Relaxed surfaces of CuCsS (Pnma)

Miller indices refer to the conventional cell with roughly a = 6.2 Å, b = 4.0 Å, c = 12.8 Å. A slab's termination, or an adsorbate's site, needn't be the most stable one. Unless it was free, the lattice is the bulk crystal's, which may come from another functional.

A (101) slab (8 Cs, 8 Cu and 8 S atoms), relaxed in r2SCAN+rVV10:
24
Lattice="3.9889 0 0 0 14.1251 0 0 0 27.1991" pbc="T T F"
Cs 2.992 7.652 8.326
S 0.997 5.113 9.335
Cs 0.997 1.274 9.55
Cu 2.992 4.474 10.088
Cu 2.992 10.557 10.443
S 0.997 9.54 10.459
Cu 0.997 11.971 10.752
S 2.992 12.994 10.954
Cu 0.997 3.916 11.45
Cs 2.992 7.122 12.149
S 2.992 3.241 12.254
Cs 0.997 0.53 13.395
Cs 2.992 10.676 13.804
S 0.997 7.965 14.945
Cs 0.997 4.084 15.05
Cu 2.992 7.29 15.749
S 0.997 12.337 16.245
Cu 2.992 13.36 16.448
S 2.992 1.666 16.74
Cu 0.997 0.65 16.756
Cu 0.997 6.732 17.112
Cs 2.992 9.932 17.649
S 2.992 6.093 17.864
Cs 0.997 3.554 18.873

A (110) slab (16 Cs, 16 Cu and 16 S atoms), relaxed in r2SCAN+rVV10 with the first 18 atoms held:
48
Lattice="7.5592 0 0 0 12.5813 0 0 0 30.4536" pbc="T T F"
S 4.067 1.413 12.998
Cs 0.585 1.981 13.183
Cu 0.73 5.75 13.273
Cu 5.347 12.041 13.793
Cs 5.491 8.271 13.883
S 2.009 7.704 14.067
S 6.794 4.878 14.692
Cs 3.312 4.31 14.877
Cu 3.457 0.54 14.967
Cu 0.515 6.831 15.487
Cs 0.659 10.601 15.577
S 4.736 11.168 15.762
S 1.962 1.413 16.386
Cs 6.039 1.981 16.571
Cu 6.184 5.75 16.661
Cu 3.242 12.041 17.181
Cs 3.386 8.271 17.271
S 7.464 7.704 17.456
Cs 3.763 10.434 8.031
S 0.458 11.221 8.386
Cu 6.354 12.574 8.59
Cs 1.532 2.075 9.041
S 4.751 1.08 9.404
Cs 7.267 8.032 10.081
S 3.737 7.555 10.192
Cu 2.358 5.91 10.297
Cu 7.328 11.444 10.428
Cs 5.093 4.111 11.205
S 0.902 4.708 11.241
Cu 5.41 0.275 11.389
Cs 2.79 10.787 11.975
Cu 2.734 7.358 12.12
S 6.891 11.187 12.478
S 4.64 4.896 17.975
Cu 1.238 1.067 18.333
Cs 1.182 4.496 18.479
Cu 6.121 6.566 19.064
Cs 6.437 10.402 19.248
S 3.069 10.999 19.212
Cu 4.203 5.154 20.025
Cu 1.614 12.201 20.157
S 0.235 1.264 20.262
Cs 4.264 1.741 20.373
S 6.78 7.371 21.05
Cs 2.44 8.366 21.412
Cu 5.177 6.283 21.863
S 3.513 4.931 22.068
Cs 0.209 4.143 22.423

A (110) slab (24 Cs, 24 Cu and 24 S atoms), relaxed in r2SCAN+rVV10 with the first 18 atoms held:
72
Lattice="7.5592 0 0 0 12.5813 0 0 0 37.2303" pbc="T T F"
S 1.962 1.413 16.386
Cs 6.039 1.981 16.571
Cu 6.184 5.75 16.661
Cu 3.242 12.041 17.181
Cs 3.386 8.271 17.271
S 7.464 7.704 17.456
S 4.689 4.878 18.08
Cs 1.207 4.31 18.265
Cu 1.352 0.54 18.355
Cu 5.969 6.831 18.875
Cs 6.114 10.601 18.965
S 2.631 11.168 19.15
S 7.417 1.413 19.775
Cs 3.935 1.981 19.959
Cu 4.079 5.75 20.049
Cu 1.137 12.041 20.569
Cs 1.281 8.271 20.659
S 5.359 7.704 20.844
Cs 3.575 10.442 8.062
S 0.289 11.287 8.354
Cu 6.148 12.571 8.682
Cs 1.365 2.116 8.902
S 4.517 1.037 9.495
Cs 7.214 8.09 10.03
Cu 2.338 6.024 10.341
S 3.718 7.673 10.281
Cu 7.316 11.474 10.444
S 0.864 4.743 11.135
Cs 5.039 4.135 11.172
Cu 5.417 0.29 11.413
Cs 2.79 10.89 12.06
Cu 2.687 7.46 12.194
S 6.892 11.256 12.508
Cu 0.81 5.9 13.071
S 4.324 1.504 13.151
Cs 0.569 1.991 13.182
Cs 5.579 8.327 13.862
Cu 5.305 12.113 13.858
S 1.967 7.784 14.152
S 6.841 4.944 14.624
Cs 3.332 4.367 14.853
Cu 3.458 0.635 15.002
Cu 0.458 6.751 15.454
Cs 0.672 10.634 15.646
S 4.733 11.119 15.781
S 2.588 4.829 21.449
Cs 6.649 4.343 21.584
Cu 6.863 0.46 21.777
Cu 3.863 6.925 22.228
Cs 3.989 10.658 22.377
S 0.48 11.235 22.606
S 5.354 1.493 23.078
Cs 1.742 2.036 23.368
Cu 2.016 5.823 23.373
Cs 6.752 8.281 24.049
S 2.997 7.794 24.08
Cu 6.511 12.191 24.159
S 0.429 4.965 24.723
Cu 4.634 1.17 25.037
Cs 4.531 4.6 25.171
Cu 1.904 6.581 25.817
Cs 2.282 10.425 26.058
S 6.457 11.034 26.095
Cu 0.005 5.183 26.786
S 3.603 1.382 26.949
Cu 4.983 12.315 26.889
Cs 0.107 1.799 27.2
S 2.804 7.328 27.735
Cs 5.956 8.407 28.328
Cu 1.173 6.28 28.548
S 7.032 4.996 28.876
Cs 3.746 4.152 29.169

A (112) slab (16 Cs, 16 Cu and 16 S atoms), relaxed in r2SCAN+rVV10 with the first 22 atoms held:
48
Lattice="7.5592 0 0 -3.3494 14.2903 0 0 0 27.7916" pbc="T T F"
Cu 1.997 0.606 11.631
S 0.718 2.703 11.858
Cs 2.068 5.969 11.903
S 5.55 6.557 12.009
Cs 4.795 3.115 12.29
Cs 1.52 12.782 12.519
S 0.765 9.341 12.799
Cs 4.247 9.928 12.906
S -1.962 13.194 12.951
Cu 0.107 1.001 13.177
Cu -0.73 7.899 13.635
Cu 4.94 6.391 14.156
Cu 4.102 13.289 14.614
S 6.172 1.096 14.841
Cs -0.037 4.362 14.886
S 3.445 4.95 14.992
Cs 2.69 1.508 15.273
Cs -0.585 11.176 15.502
S -1.34 7.734 15.782
Cs 2.142 8.321 15.889
S 3.492 11.588 15.934
Cu 2.212 13.684 16.16
Cs 4.02 7.416 8.639
Cu 1.339 9.365 8.641
S 3.297 4.039 8.781
S -0.208 7.943 8.875
Cu 3.713 1.961 9.024
Cs -0.714 4.642 9.025
S 2.846 10.724 9.393
Cs 3.596 14.276 9.363
Cs -1.202 11.348 9.69
S 3.547 0.127 10.043
Cu 2.024 3.049 10.24
Cu 1.655 9.735 10.926
Cu -0.431 8.048 11.113
Cu 4.64 6.243 16.679
Cu 2.555 4.555 16.865
Cu 2.186 11.241 17.552
S 0.663 14.164 17.749
Cs 5.412 2.942 18.101
Cs 0.614 0.014 18.429
S 1.363 3.566 18.399
Cs 4.924 9.648 18.767
Cu 0.497 12.329 18.768
S 4.418 6.347 18.917
S 0.913 10.252 19.01
Cu 2.871 4.925 19.15
Cs 0.19 6.874 19.152

A (111) slab (16 Cs, 16 Cu and 16 S atoms), relaxed in r2SCAN+rVV10 with the first 18 atoms held:
48
Lattice="7.5592 0 0 2.1049 13.0296 0 0 0 28.6147" pbc="T T F"
S 3.492 11.747 12.002
Cs 7.522 4.473 12.636
S 3.445 5.069 12.606
S 6.219 7.96 12.737
Cs 2.142 8.556 12.706
S 6.172 1.283 13.34
Cu 1.997 12.22 13.6
Cs 2.69 1.783 13.667
Cu 4.725 6.749 13.881
Cu 2.835 5.4 14.734
Cs 4.869 10.365 14.948
Cu 7.667 12.958 15.015
S 8.946 10.865 15.274
Cs 5.417 3.592 15.908
S 1.34 4.188 15.877
S 4.114 7.079 16.009
Cs 7.596 7.675 15.978
S 4.067 0.402 16.612
Cs 8.584 12.393 7.962
S 5.202 12.887 8.296
Cu 6.477 7.291 8.614
Cu 1.685 1.383 8.808
Cs 3.959 9.396 8.856
Cs 1.584 5.323 8.976
S 7.979 8.814 8.974
S 4.917 5.97 9.159
S 7.776 2.301 10.006
Cu 4.202 12.556 10.193
Cs 4.509 2.76 10.271
Cu 6.949 8.093 10.761
Cu 4.947 6.465 11.346
Cu 0.158 0.72 11.594
Cs 7.029 11.358 11.593
Cs 0.53 0.79 17.022
Cu 7.401 11.428 17.021
Cu 2.612 5.684 17.268
Cu 8.169 4.055 17.854
Cs 3.05 9.388 18.343
Cu 5.462 12.622 18.421
S 7.342 9.848 18.609
S 2.642 6.179 19.455
S 7.14 3.334 19.64
Cs 5.976 6.825 19.639
Cs 3.601 2.752 19.759
Cu 5.874 10.766 19.807
Cu 1.082 4.857 20
S 4.462 12.291 20.319
Cs 8.639 12.785 20.653

A (110) slab (16 Cs, 16 Cu and 16 S atoms), relaxed in r2SCAN+rVV10 with the first 18 atoms held:
48
Lattice="7.5592 0 0 0 12.5813 0 0 0 29.3087" pbc="T T F"
Cu 4.725 6.831 12.373
Cs 4.869 10.601 12.463
S 1.387 11.168 12.648
S 6.172 1.413 13.273
Cs 2.69 1.981 13.457
Cu 2.835 5.75 13.547
Cu 7.452 12.041 14.067
Cs 0.037 8.271 14.157
S 4.114 7.704 14.342
S 1.34 4.878 14.967
Cu 5.562 0.54 15.241
Cs 5.417 4.31 15.152
Cu 2.62 6.831 15.762
Cs 2.764 10.601 15.851
S 6.841 11.168 16.036
S 4.067 1.413 16.661
Cs 0.585 1.981 16.846
Cu 0.73 5.75 16.935
Cs 1.078 4.188 7.786
S 5.273 5.296 7.908
Cs 6.546 10.545 8.699
S 3.063 11.269 8.759
Cu 1.65 0.303 8.856
Cu 5.99 6.736 9.307
S 0.244 1.567 9.787
Cu 4.229 5.159 9.765
Cs 4.497 1.829 9.93
Cs 2.268 8.049 10.315
Cu 2.088 11.459 10.686
S 6.295 7.843 11.084
S 3.343 4.774 11.643
Cu 0.158 0.426 11.733
Cs 7.337 4.362 11.757
Cs 5.676 8.219 17.552
Cu 5.297 12.156 17.576
S 2.111 7.807 17.665
S 6.718 4.738 18.224
Cu 3.367 1.122 18.622
Cs 3.186 4.532 18.994
Cs 0.957 10.752 19.379
Cu 1.225 7.423 19.544
S 5.21 11.014 19.522
Cu 7.023 5.845 20.002
S 2.391 1.312 20.549
Cu 3.804 12.278 20.453
Cs 6.468 2.037 20.61
S 0.181 7.286 21.401
Cs 4.376 8.393 21.523

A (213) slab (20 Cs, 20 Cu and 20 S atoms), relaxed in r2SCAN+rVV10 with the first 24 atoms held:
60
Lattice="10.2409 0 0 -0.9186 14.6488 0 0 0 27.2597" pbc="T T F"
Cs 6.576 6.849 11.635
Cu 3.575 2.262 11.966
S 3.601 14.632 11.973
S 5.614 10.375 12.346
Cu 1.562 8.018 12.486
Cs 6.948 13.644 12.522
Cs 8.589 3.567 12.59
Cu 3.734 9.193 12.625
S -0.318 6.836 12.765
Cu 2.64 0.3 13.146
S 1.695 2.579 13.138
Cs 8.961 10.362 13.477
Cs 3.469 5.568 13.783
Cu 0.468 0.981 14.114
S 0.494 13.351 14.121
S 2.507 9.094 14.495
Cu 8.696 6.737 14.634
Cs 5.482 2.286 14.738
Cs 3.841 12.363 14.67
Cu 0.627 7.912 14.774
S 6.816 5.554 14.913
S 8.829 1.298 15.287
Cu 8.855 13.668 15.294
Cs 5.854 9.081 15.625
Cs 4.819 6.533 8
S 5.358 9.773 8.118
Cu 7.279 10.569 8.516
Cs 5.084 13.214 8.842
S 8.172 5.05 8.906
Cu 8.351 2.937 9.169
Cs -0.414 8.159 9.313
Cu 6.41 4.094 9.817
S 8.815 11.456 9.789
S 7.77 1.116 10.068
Cs 0.758 0.234 10.232
Cu 4.795 9.543 10.264
Cs 1.359 4.854 10.439
S 2.939 8.063 10.681
Cu 7.057 10.669 10.825
Cu 5.755 1.761 10.875
S 4.624 3.906 10.937
Cs 1.897 11.573 11.294
Cs 0.292 4.356 15.966
S 7.806 12.024 16.322
Cu 5.373 5.261 16.435
Cu 6.675 14.168 16.385
S 9.491 7.866 16.579
Cs 0.83 11.076 16.82
Cs 2.35 1.047 17.027
Cu 7.635 6.387 16.996
S 5.578 0.165 17.192
Cu 6.02 11.836 17.442
S 3.615 4.474 17.471
Cs 2.603 7.77 17.947
Cu 4.079 12.993 18.09
Cs 7.346 2.716 18.418
S 4.258 10.879 18.354
Cu 5.151 5.36 18.744
S 7.072 6.157 19.142
Cs 7.611 9.397 19.26

A (212) slab (20 Cs, 20 Cu and 20 S atoms), relaxed in r2SCAN+rVV10 with the first 24 atoms held:
60
Lattice="10.2409 0 0 -4.026 13.5392 0 0 0 27.9516" pbc="T T F"
S 1.695 2.298 12.021
Cs 3.841 12.201 11.981
Cs 3.469 5.351 12.183
S 2.507 8.946 12.326
Cu 2.64 0.049 12.39
Cu -1.545 6.64 12.838
Cu 0.627 7.823 12.789
Cu 0.468 0.875 13.238
S 6.816 5.517 13.301
Cs 5.854 9.112 13.444
Cs 5.482 2.262 13.646
S -2.614 12.166 13.606
S 8.829 1.374 14.345
Cs 0.733 11.277 14.305
Cs 0.361 4.427 14.507
S -0.601 8.022 14.65
Cu 5.747 12.664 14.714
Cu 7.76 6.899 15.113
Cu 5.588 5.716 15.162
S 3.708 4.593 15.625
Cu 3.575 13.49 15.562
Cs 2.746 8.188 15.769
S 4.52 11.242 15.93
Cs 2.374 1.338 15.971
Cs 2.236 11.252 8.052
S 2.132 7.723 8.215
Cu 4.073 8.519 8.491
Cs 1.489 4.497 8.705
Cu 6.266 2.415 9.028
S 7.698 0.808 9.057
S 5.608 9.69 9.524
Cs -3.326 13.219 9.558
S 4.56 3.452 9.687
Cs 6.651 6.266 9.657
Cu 5.805 0.41 10.13
Cu 1.684 7.862 10.387
Cu 3.915 9.062 10.748
Cu 3.661 1.732 10.814
Cs -1.304 9.843 10.946
S -0.182 6.438 11.049
S 0.269 12.855 11.123
Cs 8.646 3.25 11.401
Cs -2.431 10.289 16.55
S 5.946 0.684 16.828
S 6.396 7.101 16.902
Cs 7.518 3.696 17.006
Cu 2.554 11.808 17.137
Cu 2.3 4.477 17.203
Cu 4.531 5.677 17.564
Cu 0.41 13.129 17.821
Cs -0.436 7.273 18.294
S 1.655 10.087 18.264
Cs 9.541 0.32 18.393
S 0.607 3.849 18.428
Cu -0.051 11.125 18.923
S -1.483 12.731 18.894
Cs 4.726 9.042 19.247
Cu 2.141 5.02 19.46
S 4.083 5.816 19.737
Cs 3.979 2.287 19.9

A (111) slab (16 Cs, 16 Cu and 16 S atoms), relaxed in r2SCAN+rVV10 with the first 18 atoms held:
48
Lattice="7.5592 0 0 2.1049 13.0296 0 0 0 29.5987" pbc="T T F"
Cu 1.997 0.071 12.456
Cs 4.795 2.664 12.523
Cu 6.83 7.63 12.737
Cu 4.94 6.281 13.59
Cs 6.974 11.246 13.804
Cu 7.667 0.81 13.871
S 3.492 11.747 14.13
S 3.445 5.069 14.734
Cs 7.522 4.473 14.764
Cs 2.142 8.556 14.834
S 6.219 7.96 14.865
S 6.172 1.283 15.468
Cu 1.997 12.22 15.728
Cs 2.69 1.783 15.794
Cu 4.725 6.749 16.009
Cu 2.835 5.4 16.861
Cs 4.869 10.365 17.076
Cu 7.667 12.958 17.143
Cs 3.552 6.193 7.938
S 7.721 6.939 8.157
Cs 6.75 3.388 8.788
S 3.088 2.917 8.855
Cu 3.616 0.982 9.592
Cu 8.279 8.209 9.783
Cu 6.524 6.592 9.908
Cs 9.071 12.073 10.396
Cu 1.877 2.251 10.548
S 5.708 12.455 11.012
Cs 4.392 9.385 11.41
S 5.309 5.873 11.46
Cs 1.906 5.44 11.576
S 8.431 8.896 11.777
S 0.524 2.151 12.164
S 9.14 10.879 17.435
S 1.233 4.133 17.822
Cs 7.758 7.589 18.022
S 4.356 7.156 18.139
Cs 5.272 3.644 18.189
S 3.956 0.575 18.586
Cu 7.788 10.779 19.051
Cs 0.593 0.956 19.202
Cu 3.14 6.438 19.69
Cu 1.385 4.82 19.816
Cu 6.048 12.047 20.006
S 6.577 10.113 20.743
Cs 2.915 9.642 20.811
S 1.943 6.091 21.442
Cs 6.112 6.836 21.66
